Relaxed surfaces of Ta6Ni16Ge3Si4 (I4/mmm)

Miller indices refer to the conventional cell with roughly a = 7.9 Å, c = 11.2 Å. A slab's termination, or an adsorbate's site, needn't be the most stable one. Unless it was free, the lattice is the bulk crystal's, which may come from another functional.

A (101) slab (6 Ge, 32 Ni, 8 Si and 12 Ta atoms), relaxed in r2SCAN with the first 22 atoms held:
58
Lattice="7.926 0 0 3.963 6.8806 0 0 0 26.7121" pbc="T T F"
Ge 7.926 2.315 11.466
Si 5.944 5.756 11.466
Si 9.907 5.756 11.466
Ni 3.963 6.88 12.413
Ni 7.926 6.128 12.516
Ni 6.589 3.872 12.563
Ni 9.263 3.872 12.563
Ta 2.358 1.391 12.778
Ta 5.568 1.391 12.778
Ta 3.963 4.184 12.783
Ni 5.818 5.811 13.929
Ni 10.034 5.811 13.929
Ni 7.926 2.204 13.966
Ge 3.963 0.033 14.706
Ge 7.926 0.033 14.706
Ni 3.963 2.359 14.709
Si 5.944 3.473 14.706
Si 9.907 3.473 14.706
Ni 7.926 4.587 14.703
Ni 3.963 4.743 15.446
Ni 1.855 1.135 15.483
Ni 6.071 1.135 15.483
Ni 3.963 0.025 7.748
Ni 5.976 3.43 7.744
Ni 9.876 3.43 7.744
Ge 7.926 4.616 8.014
Ge 3.963 4.661 8.042
Si 1.971 1.161 8.213
Si 5.955 1.161 8.213
Ni 7.926 0.058 8.361
Ni 3.963 2.313 8.45
Ni 7.926 2.433 8.978
Ni 6.056 5.704 9.007
Ni 9.796 5.704 9.007
Ta 3.963 0.473 10.203
Ta 2.386 3.247 10.206
Ta 5.54 3.247 10.206
Ni 1.349 0.767 10.394
Ni 6.577 0.767 10.394
Ni 7.926 4.635 10.445
Ni 3.963 5.361 10.396
Ta 7.926 2.729 16.615
Ta 6.236 5.555 16.63
Ta 9.616 5.555 16.63
Ni 3.963 0.848 16.854
Ni 2.679 3.157 16.885
Ni 5.247 3.157 16.885
Ni 7.926 0.025 17.044
Si 1.985 1.179 17.989
Si 5.941 1.179 17.989
Ni 3.963 2.179 18.876
Ta 7.926 6.32 18.931
Ni 7.926 1.538 19.026
Ta 6.471 3.692 18.975
Ta 9.381 3.692 18.975
Ni 5.331 6.054 18.959
Ni 10.521 6.054 18.959
Ge 3.963 4.318 19.743

A (101) slab (6 Ge, 32 Ni, 8 Si and 12 Ta atoms), relaxed in r2SCAN with the first 19 atoms held:
58
Lattice="7.926 0 0 3.963 6.8806 0 0 0 27.8585" pbc="T T F"
Ni 3.963 6.88 12.413
Ni 7.926 6.128 12.516
Ni 6.589 3.872 12.563
Ni 9.263 3.872 12.563
Ta 2.358 1.391 12.778
Ta 5.568 1.391 12.778
Ta 3.963 4.184 12.783
Ni 5.818 5.811 13.929
Ni 10.034 5.811 13.929
Ni 7.926 2.204 13.966
Ge 3.963 0.033 14.706
Ge 7.926 0.033 14.706
Ni 3.963 2.359 14.709
Si 5.944 3.473 14.706
Si 9.907 3.473 14.706
Ni 7.926 4.587 14.703
Ni 3.963 4.743 15.446
Ni 1.855 1.135 15.483
Ni 6.071 1.135 15.483
Ni 6.001 3.428 7.765
Ni 7.946 6.878 7.768
Ge 8.028 4.556 8.045
Ge 3.963 4.638 8.131
Si 5.962 1.159 8.188
Ni 7.933 0.049 8.344
Si 1.989 1.122 8.277
Ni 3.924 2.32 8.426
Ni 7.982 2.418 8.972
Ni 6.078 5.687 9.023
Ni 9.821 5.696 9.022
Ta 2.349 3.262 10.137
Ta 3.977 0.476 10.206
Ta 5.54 3.238 10.198
Ni 1.334 0.758 10.425
Ni 6.576 0.777 10.388
Ni 7.937 4.632 10.441
Ni 3.962 5.374 10.424
Si 5.963 5.74 11.443
Ge 7.924 2.34 11.454
Si 9.899 5.75 11.456
Ta 7.908 2.756 16.616
Ta 9.545 5.57 16.628
Ta 6.326 5.538 16.701
Ni 2.666 3.078 16.818
Ni 3.946 0.833 16.887
Ni 5.257 3.097 16.853
Ni 7.939 0.047 17.053
Si 5.978 1.18 17.877
Si 1.951 1.276 18.036
Ge 3.866 4.6 18.176
Ta 9.114 3.925 18.845
Ni 3.934 2.293 18.873
Ni 5.42 6.153 19.01
Ni 7.884 1.587 19.102
Ta 6.307 3.671 19.088
Ni 10.479 6.243 19.134
Ta 7.931 6.542 19.102
Ni 5.704 1.366 20.144

A (112) slab (9 Ge, 48 Ni, 12 Si and 18 Ta atoms), relaxed in r2SCAN with the first 29 atoms held:
87
Lattice="7.9402 0 0 0 11.209 0 0 0 25.5273" pbc="T T F"
Ni 7.921 1.857 11.42
Ni 7.921 9.352 11.42
Ta 2.308 5.605 11.722
Ta 5.529 5.605 11.716
Ni 3.898 1.312 11.99
Ni 3.898 9.897 11.99
Si 1.935 2.802 12.094
Ge 5.905 2.802 12.094
Si 1.935 8.407 12.094
Ge 5.905 8.407 12.094
Ni 7.913 4.293 12.198
Ni 7.913 6.916 12.198
Ta 1.562 0 12.465
Ta 6.281 0 12.471
Ni 3.889 3.748 12.767
Ni 3.889 7.461 12.767
Si 3.913 0 14.079
Ni 2.602 1.857 14.05
Ni 5.224 1.857 14.107
Ta 7.883 2.27 14.079
Ni 1.824 4.293 14.056
Ni 6.002 4.293 14.101
Si 3.913 5.605 14.079
Ge 7.883 5.605 14.079
Ni 1.824 6.916 14.056
Ni 6.002 6.916 14.101
Ta 7.883 8.939 14.079
Ni 2.602 9.352 14.05
Ni 5.224 9.352 14.107
Ni 3.965 3.995 7.65
Ni 3.965 7.214 7.65
Ge 1.921 2.82 7.866
Ge 1.921 8.389 7.866
Ta 1.74 0 8.05
Ta 6.144 0 8.04
Ni 3.964 1.404 8.146
Si 5.9 2.825 8.063
Ni 7.871 4.373 8.099
Ni 7.871 6.836 8.099
Si 5.9 8.384 8.063
Ni 3.964 9.805 8.146
Ta 2.199 5.605 8.572
Ta 5.645 5.605 8.591
Ni 7.876 1.846 8.688
Ni 7.876 9.363 8.688
Ge 3.921 0 10.03
Si 7.9 0 10.127
Ni 2.046 1.334 10.127
Ni 5.809 1.32 10.106
Ta 3.903 3.377 10.09
Ni 1.277 3.712 10.102
Ni 6.599 3.72 10.092
Ni 1.277 7.497 10.102
Ni 6.599 7.489 10.092
Ta 3.903 7.832 10.09
Ni 2.046 9.875 10.127
Ni 5.809 9.889 10.106
Si 7.902 5.605 10.168
Ni 3.937 3.698 15.354
Ni 3.937 7.511 15.354
Ta 1.521 0 15.654
Ta 6.292 0 15.658
Ge 1.883 2.807 16.044
Si 5.933 2.801 16.037
Ni 7.848 4.295 15.96
Ni 7.848 6.914 15.96
Ge 1.883 8.402 16.044
Si 5.933 8.408 16.037
Ni 3.924 1.263 16.198
Ni 3.924 9.946 16.198
Ta 2.349 5.605 16.547
Ta 5.475 5.605 16.525
Ni 7.85 1.859 16.768
Ni 7.85 9.35 16.768
Ta 3.93 3.302 17.822
Ta 3.93 7.907 17.822
Ni 2 1.257 17.929
Ni 5.802 1.274 17.908
Ni 5.802 9.935 17.908
Ni 2 9.952 17.929
Si 7.878 0 18.046
Ni 6.48 3.737 18.006
Si 7.856 5.605 18.014
Ni 6.48 7.472 18.006
Ni 1.329 3.789 18.051
Ni 1.329 7.42 18.051
Ge 3.906 0 18.403

A (100) slab (9 Ge, 48 Ni, 12 Si and 18 Ta atoms), relaxed in r2SCAN with the first 29 atoms held:
87
Lattice="7.926 0 0 0 11.2494 0 0 0 25.4515" pbc="T T F"
Ni 3.963 3.721 11.413
Ni 3.963 7.528 11.413
Ta 1.605 0 11.68
Ta 6.321 0 11.68
Ni 0 4.276 11.931
Ni 0 6.973 11.931
Si 1.981 2.812 12.057
Si 5.944 2.812 12.057
Si 1.981 8.437 12.057
Si 5.944 8.437 12.057
Ni 3.963 1.348 12.183
Ni 3.963 9.901 12.183
Ta 2.358 5.625 12.434
Ta 5.568 5.625 12.434
Ni 0 1.904 12.701
Ni 0 9.346 12.701
Ge 0 0 14.039
Ge 3.963 0 14.039
Ni 2.108 1.348 14.039
Ni 5.818 1.348 14.039
Ta 3.963 3.339 14.039
Ni 1.337 3.721 14.039
Ni 6.589 3.721 14.039
Ge 0 5.625 14.039
Ni 1.337 7.528 14.039
Ni 6.589 7.528 14.039
Ta 3.963 7.91 14.039
Ni 2.108 9.901 14.039
Ni 5.818 9.901 14.039
Ni 0 1.666 7.624
Ni 0 9.583 7.624
Ni 3.963 1.262 8.033
Si 1.97 2.789 8.005
Si 5.956 2.789 8.005
Ta 2.175 5.625 7.995
Ta 5.751 5.625 7.995
Si 1.97 8.461 8.005
Si 5.956 8.461 8.005
Ni 3.963 9.987 8.033
Ni 0 4.208 8.111
Ni 0 7.041 8.111
Ta 1.701 0 8.529
Ta 6.225 0 8.529
Ni 3.963 3.738 8.595
Ni 3.963 7.512 8.595
Ge 0 5.625 9.997
Ge 3.963 0 10.135
Ni 2.634 1.926 10.071
Ni 5.291 1.926 10.071
Ta 0 2.245 10.067
Ni 1.857 4.268 10.077
Ni 6.069 4.268 10.077
Ge 3.963 5.625 10.079
Ni 1.857 6.982 10.077
Ni 6.069 6.982 10.077
Ta 0 9.004 10.067
Ni 2.634 9.324 10.071
Ni 5.291 9.324 10.071
Ni 0 1.952 15.339
Ni 0 9.297 15.339
Ta 2.403 5.625 15.613
Ta 5.523 5.625 15.613
Ni 3.963 1.336 15.914
Ni 3.963 9.913 15.914
Si 2.023 2.815 15.991
Si 5.903 2.815 15.991
Si 2.023 8.435 15.991
Si 5.903 8.435 15.991
Ni 0 4.339 16.162
Ni 0 6.91 16.162
Ta 1.57 0 16.502
Ta 6.356 0 16.502
Ni 3.963 3.747 16.693
Ni 3.963 7.502 16.693
Ta 0 2.335 17.767
Ta 0 8.915 17.767
Ni 1.877 4.333 17.852
Ni 6.049 4.333 17.852
Ni 1.877 6.917 17.852
Ni 6.049 6.917 17.852
Ni 2.542 1.888 17.955
Ni 5.384 1.888 17.955
Ni 2.542 9.362 17.955
Ni 5.384 9.362 17.955
Ge 3.963 0 18.134
Ge 3.963 5.625 18.134
Ge 0 5.625 18.345

A (301) slab (12 Ge, 64 Ni, 16 Si and 24 Ta atoms), relaxed in r2SCAN with the first 48 atoms held:
116
Lattice="7.926 0 0 3.963 17.3332 0 0 0 25.6073" pbc="T T F"
Ni 3.963 5.211 10.892
Ni 2.626 10.992 10.876
Ni 5.3 10.992 10.876
Ni 3.963 16.774 10.86
Ta 7.926 11.364 10.964
Ni 7.926 4.552 11.27
Ni 6.071 13.302 11.419
Ni 9.781 13.302 11.419
Ta 2.358 3.124 11.451
Ta 5.568 3.124 11.451
Si 1.981 5.948 11.727
Si 5.944 5.948 11.727
Ge 3.963 14.615 11.727
Ge 7.926 14.615 11.727
Ta 6.321 8.772 12.004
Ta 9.531 8.772 12.004
Ni 6.071 15.928 12.036
Ni 9.781 15.928 12.036
Ni 3.963 7.345 12.185
Ta 3.963 0.532 12.491
Ni 1.337 0.904 12.578
Ni 6.589 0.904 12.578
Ni 7.926 6.686 12.562
Ni 3.963 12.456 12.594
Ni 3.963 9.97 12.802
Ge 7.926 2.757 13.013
Si 5.944 11.424 13.013
Si 9.907 11.424 13.013
Ni 7.926 12.878 13.225
Ni 1.337 4.611 13.448
Ni 6.589 4.611 13.448
Ni 7.926 10.392 13.432
Ta 3.963 4.983 13.536
Ni 3.963 16.162 13.464
Ni 7.926 15.504 13.842
Ni 2.108 6.92 13.991
Ni 5.818 6.92 13.991
Ta 5.568 14.076 14.023
Ta 10.284 14.076 14.023
Ge 3.963 8.233 14.299
Ge 7.926 8.233 14.299
Si 5.944 16.9 14.299
Si 9.907 16.9 14.299
Ta 2.358 2.391 14.576
Ta 5.568 2.391 14.576
Ni 5.818 9.546 14.608
Ni 10.034 9.546 14.608
Ni 7.926 0.963 14.757
Ni 7.926 8.277 7.707
Ni 7.926 5.82 7.857
Si 2.003 6.975 7.891
Si 5.923 6.975 7.891
Ni 3.963 8.412 8.155
Ni 3.963 5.918 8.357
Ni 7.926 11.29 8.409
Ni 6.49 17.237 8.381
Ni 9.362 17.237 8.381
Ta 7.926 0.315 8.62
Ni 3.963 10.852 8.749
Ge 7.926 3.661 8.871
Ni 1.883 2.317 9.002
Ni 6.043 2.317 9.002
Ge 3.963 3.662 9.001
Ta 6.188 9.546 8.953
Ta 9.663 9.546 8.953
Si 5.98 12.385 9.097
Si 9.871 12.385 9.097
Ni 1.855 4.982 9.459
Ni 6.071 4.982 9.459
Ni 7.926 13.663 9.528
Ta 5.562 15.195 9.496
Ta 10.29 15.195 9.496
Ni 3.963 13.073 9.878
Ni 3.963 1.514 9.988
Ta 7.926 7.035 9.973
Ni 2.636 7.286 10.048
Ni 5.29 7.286 10.048
Ni 7.926 16.294 10.145
Si 2.027 0.471 10.481
Si 5.899 0.471 10.481
Ge 3.963 9.129 10.518
Ni 7.926 1.966 10.652
Ta 3.963 11.439 15.04
Ni 3.963 0.336 15.123
Ni 7.926 5.993 15.058
Ni 6.62 11.824 15.122
Ni 9.232 11.824 15.122
Ni 7.926 3.496 15.385
Si 2.021 5.021 15.552
Si 5.905 5.021 15.552
Ni 3.963 6.48 15.747
Ge 7.926 13.756 15.785
Ta 3.963 16.016 16.041
Ni 3.963 3.975 16.06
Ni 6.524 15.61 16.078
Ni 9.328 15.61 16.078
Ni 7.926 9.66 16.175
Ni 1.904 0.625 16.448
Ni 6.022 0.625 16.448
Ni 3.963 9.126 16.546
Ta 6.337 7.584 16.551
Ta 9.515 7.584 16.551
Ta 5.347 13.371 16.72
Ta 10.505 13.371 16.72
Si 5.916 10.491 16.903
Si 9.936 10.491 16.903
Ge 3.963 1.816 16.992
Ni 1.854 3.137 17.041
Ni 6.072 3.137 17.041
Ge 7.926 1.703 17.183
Ni 7.926 11.82 17.193
Ta 7.926 5.171 17.391
Ni 2.537 5.49 17.675
Ni 5.389 5.49 17.675
Ni 3.963 11.412 17.68
Ge 3.963 7.313 18.08

A (001) slab (6 Ge, 32 Ni, 8 Si and 12 Ta atoms), relaxed in r2SCAN with the first 24 atoms held:
58
Lattice="7.926 0 0 0 7.926 0 0 0 24.8009" pbc="T T F"
Ni 3.963 2.108 10.378
Ni 2.108 3.963 10.378
Ni 5.818 3.963 10.378
Ni 3.963 5.818 10.378
Ge 3.963 0 11.726
Ta 1.605 1.605 11.726
Ta 6.321 1.605 11.726
Ge 0 3.963 11.726
Ge 3.963 3.963 11.726
Ta 1.605 6.321 11.726
Ta 6.321 6.321 11.726
Ni 3.963 2.108 13.075
Ni 2.108 3.963 13.075
Ni 5.818 3.963 13.075
Ni 3.963 5.818 13.075
Ni 2.626 0 13.63
Ni 5.3 0 13.63
Ni 0 2.626 13.63
Ni 0 5.3 13.63
Ta 0 0 14.012
Si 1.981 1.981 14.539
Si 5.944 1.981 14.539
Si 1.981 5.944 14.539
Si 5.944 5.944 14.539
Ni 1.74 0 7.58
Ni 6.186 0 7.58
Ni 0 1.74 7.58
Ni 0 6.186 7.58
Ni 3.963 1.243 8.041
Ni 1.243 3.963 8.041
Ni 6.683 3.963 8.041
Ni 3.963 6.683 8.041
Ta 3.963 3.963 8.563
Si 1.998 1.998 8.804
Si 5.928 1.998 8.804
Si 1.998 5.928 8.804
Si 5.928 5.928 8.804
Ta 0 0 9.472
Ni 2.595 0 9.843
Ni 5.331 0 9.843
Ni 0 2.595 9.843
Ni 0 5.331 9.843
Ta 3.963 3.963 15.042
Ni 3.963 1.271 15.422
Ni 1.271 3.963 15.422
Ni 6.655 3.963 15.422
Ni 3.963 6.655 15.422
Ni 1.83 0 16.109
Ni 6.096 0 16.109
Ni 0 1.83 16.109
Ni 0 6.096 16.109
Ta 2.432 2.432 17.152
Ta 5.494 2.432 17.152
Ta 2.432 5.494 17.152
Ta 5.494 5.494 17.152
Ge 3.963 0 17.537
Ge 0 3.963 17.537
Ge 0 0 17.685

A (110) slab (6 Ge, 32 Ni, 8 Si and 12 Ta atoms), relaxed in r2SCAN:
58
Lattice="7.9402 0 0 0.0285 7.9402 0 0 0 26.109" pbc="T T F"
Ge 1.992 5.927 7.528
Si 5.958 5.915 7.683
Ni 4.002 6.797 8.232
Ni 1.403 3.816 8.419
Ni 6.566 3.833 8.403
Ni 3.988 1.574 8.479
Ta 3.99 4.168 8.456
Ni 7.934 5.956 8.859
Ni 1.984 0.022 8.976
Ni 7.939 1.971 9.039
Ni 6.005 7.929 8.971
Ge 0.037 7.9 10.147
Ta 5.608 2.328 10.243
Si 0.015 4.001 10.215
Si 4.006 7.931 10.196
Ta 2.348 2.323 10.252
Ta 2.388 5.589 10.283
Ta 5.584 5.572 10.324
Ni 1.842 0.018 11.605
Ni 0.029 1.82 11.645
Ni 7.941 6.073 11.569
Ni 6.136 7.914 11.607
Ni 3.95 1.273 12.083
Ni 1.304 3.917 12.083
Ni 6.67 3.969 12.089
Ni 4.021 6.647 12.071
Ta 3.983 3.947 12.451
Ge 1.999 5.941 13.045
Si 2 1.972 13.055
Ge 5.955 1.971 13.064
Si 5.984 5.942 13.054
Ta 7.967 7.917 13.659
Ni 2.685 -0.001 14.02
Ni 0.037 2.677 14.038
Ni 7.934 5.243 14.026
Ni 5.288 7.887 14.026
Ni 3.956 2.103 14.54
Ni 2.151 3.943 14.502
Ni 5.827 3.988 14.504
Ni 4.014 5.79 14.464
Ta 1.6 1.601 15.785
Ta 6.344 1.619 15.826
Si 3.971 0.031 15.894
Si 0.022 3.961 15.913
Ta 1.652 6.298 15.866
Ta 6.332 6.293 15.857
Ge 3.992 3.93 15.962
Ni 2.021 3.959 17.138
Ni 5.968 3.992 17.133
Ni 3.983 5.942 17.07
Ni 3.95 1.986 17.25
Ni 0.032 5.544 17.63
Ta 0.005 0.198 17.653
Ni 2.61 7.803 17.706
Ni 5.387 7.786 17.69
Ni 0.018 2.827 17.877
Si 1.973 1.945 18.426
Ge 5.948 1.957 18.581

A (213) slab (12 Ge, 64 Ni, 16 Si and 24 Ta atoms), relaxed in r2SCAN with the first 48 atoms held:
116
Lattice="7.9402 0 0 3.9559 17.2759 0 0 0 25.6419" pbc="T T F"
Ni 7.921 1.232 10.879
Ni 3.889 6.996 10.902
Ni 10.542 12.745 10.863
Ni 5.224 12.758 10.918
Ta 7.883 12.35 10.986
Ni 3.898 1.893 11.308
Ni 9.764 10.375 11.429
Ta 1.562 3.279 11.47
Ta 6.281 3.28 11.475
Ni 6.002 10.386 11.473
Si 1.935 0.466 11.752
Ge 5.905 0.466 11.752
Si 3.913 9.104 11.752
Ge 7.883 9.104 11.752
Ni 1.824 7.822 12.032
Ta 6.264 14.929 12.034
Ta 9.485 14.928 12.029
Ni 6.002 7.832 12.076
Ni 3.928 16.315 12.196
Ta 7.883 5.858 12.519
Ni 2.602 5.45 12.586
Ni 5.224 5.463 12.641
Ni 3.937 11.212 12.602
Ni 7.845 16.976 12.625
Ni 3.928 13.762 12.799
Si 3.913 3.649 13.04
Si 5.891 12.287 13.04
Ge 9.861 12.287 13.04
Ni 7.854 10.813 13.281
Ni 2.602 1.836 13.439
Ni 5.224 1.849 13.494
Ni 3.937 7.598 13.455
Ni 7.845 13.363 13.478
Ta 7.883 1.441 13.562
Ni 7.854 8.26 13.884
Ta 5.518 9.646 14.046
Ni 5.78 16.742 14.005
Ni 9.958 16.753 14.049
Ta 2.297 9.647 14.051
Ge 1.921 6.833 14.328
Si 5.891 6.833 14.328
Ge 3.899 15.471 14.328
Si 7.869 15.471 14.328
Ta 1.545 4.019 14.605
Ta 6.264 4.02 14.61
Ni 5.78 14.189 14.608
Ni 9.958 14.199 14.651
Ni 3.928 5.406 14.772
Ni 7.911 15.405 7.737
Ge 5.841 16.727 7.765
Ni 3.947 0.609 7.881
Si 9.889 16.753 7.93
Ni 3.887 15.284 8.209
Ni 6.435 6.536 8.345
Ni 7.878 0.562 8.394
Ni 9.347 6.479 8.397
Ni 7.919 12.475 8.422
Ta 3.908 6.084 8.642
Ni 3.901 12.893 8.8
Ge 3.923 2.76 8.881
Ni 5.845 4.029 9.002
Ni 2.017 4.059 9.014
Ge 5.904 11.304 8.977
Ta 6.127 14.171 8.995
Ta 9.635 14.176 8.995
Si 7.887 2.737 9.134
Si 9.835 11.342 9.129
Ni 5.799 1.463 9.437
Ni 2.052 1.462 9.485
Ta 2.328 8.538 9.528
Ta 5.501 8.543 9.528
Ni 7.92 10.057 9.554
Ni 7.92 4.862 9.969
Ni 3.891 10.625 9.961
Ta 7.861 16.654 9.991
Ni 7.913 7.454 10.137
Ni 5.226 16.392 10.062
Ni 10.56 16.372 10.055
Si 1.886 5.922 10.507
Ge 5.955 5.924 10.504
Si 3.915 14.578 10.539
Ni 3.904 4.413 10.693
Ni 3.931 0.381 15.071
Ta 3.896 12.257 15.073
Ni 7.847 6.071 15.181
Ni 6.575 11.897 15.163
Ni 9.172 11.86 15.183
Ni 3.92 2.934 15.401
Ge 1.884 1.402 15.588
Si 5.924 1.402 15.586
Si 7.807 9.986 15.668
Ni 11.807 17.203 15.777
Ni 7.845 2.461 16.127
Ta 3.88 7.738 16.063
Ni 6.498 8.148 16.108
Ni 9.224 8.227 16.128
Ni 7.866 14.027 16.154
Ni 1.953 5.775 16.524
Ni 5.83 5.775 16.488
Ni 3.857 14.615 16.605
Ta 6.284 16.096 16.574
Ta 9.442 16.112 16.571
Ta 5.145 10.298 16.662
Si 7.871 4.573 16.895
Ta 10.248 10.392 16.905
Si 9.859 13.257 16.92
Ni 2.021 3.324 17.094
Ni 5.77 3.299 17.08
Ge 5.86 13.208 17.083
Ge 3.9 4.729 17.215
Ni 7.953 11.755 17.208
Ta 3.919 1.229 17.437
Ni 6.463 0.92 17.711
Ni 3.789 12.266 17.704
Ni 1.349 0.892 17.762
Si 3.885 16.428 17.994
